Relaxed structures: MoSeTe on Mo0.25W0.75S2

In the stack, the two sheets are strained by up to about 3% to share a cell.

The stack (Mo17S32Se13Te13W12), relaxed in r2SCAN+rVV10:
87
Lattice="12.5221 0 0 -6.261 10.8445 0 0 0 24.2344" pbc="T T F"
S 0 1.808 6.983
S 3.131 1.808 6.986
S 6.261 1.809 6.984
S 9.391 1.807 6.987
S -1.564 4.517 6.982
S 1.565 4.518 6.981
S 4.698 4.518 6.984
S 7.825 4.517 6.984
S -3.131 7.231 6.983
S 0 7.23 6.984
S 3.131 7.232 6.982
S 6.261 7.23 6.987
S -4.695 9.94 6.984
S -1.567 9.941 6.983
S 1.566 9.941 6.983
S 4.695 9.94 6.984
Mo 0 0 8.563
Mo 6.259 0 8.562
W -1.559 2.713 8.56
W 1.561 2.715 8.56
W 4.701 2.715 8.562
W 7.821 2.713 8.563
Mo -3.13 5.421 8.56
W 0 5.416 8.557
Mo 3.131 5.424 8.559
W 6.262 5.417 8.562
W -4.691 8.136 8.562
W -1.572 8.136 8.559
W 1.569 8.137 8.559
W 4.691 8.137 8.562
W -3.131 10.839 8.562
W 3.13 10.838 8.562
S 0.003 1.81 10.138
S 3.132 1.81 10.137
S 6.26 1.809 10.144
S 9.392 1.806 10.138
S -1.561 4.515 10.133
S 1.566 4.521 10.132
S 4.698 4.521 10.14
S 7.827 4.516 10.142
S -3.13 7.227 10.136
S -0.003 7.228 10.127
S 3.128 7.234 10.135
S 6.261 7.229 10.138
S -4.694 9.94 10.141
S -1.569 9.938 10.139
S 1.562 9.94 10.139
S 4.693 9.94 10.141
Te 2.235 0.726 13.79
Te 11.384 1.56 13.792
Te 8.013 2.395 13.789
Te 4.646 3.225 13.791
Te 1.271 4.06 13.796
Te -2.101 4.9 13.796
Te 7.051 5.732 13.79
Te 3.684 6.561 13.794
Te 0.312 7.401 13.798
Te -3.06 8.236 13.793
Te 6.09 9.068 13.791
Te 2.721 9.903 13.791
Te -0.649 10.741 13.791
Mo 0.309 0.17 15.627
Mo 9.46 1.005 15.628
Mo 6.09 1.839 15.628
Mo 2.719 2.671 15.628
Mo -0.655 3.506 15.629
Mo 8.496 4.341 15.628
Mo 5.126 5.173 15.628
Mo 1.755 6.009 15.629
Mo -1.617 6.844 15.629
Mo 7.534 7.678 15.627
Mo 4.164 8.511 15.627
Mo 0.793 9.348 15.629
Mo -2.579 10.181 15.627
Se 2.235 0.725 17.221
Se 11.387 1.56 17.22
Se 8.014 2.394 17.22
Se 4.646 3.228 17.219
Se 1.273 4.063 17.221
Se -2.097 4.898 17.22
Se 7.051 5.732 17.22
Se 3.682 6.565 17.22
Se 0.309 7.399 17.22
Se -3.061 8.233 17.22
Se 6.09 9.068 17.22
Se 2.72 9.902 17.221
Se -0.653 10.738 17.22
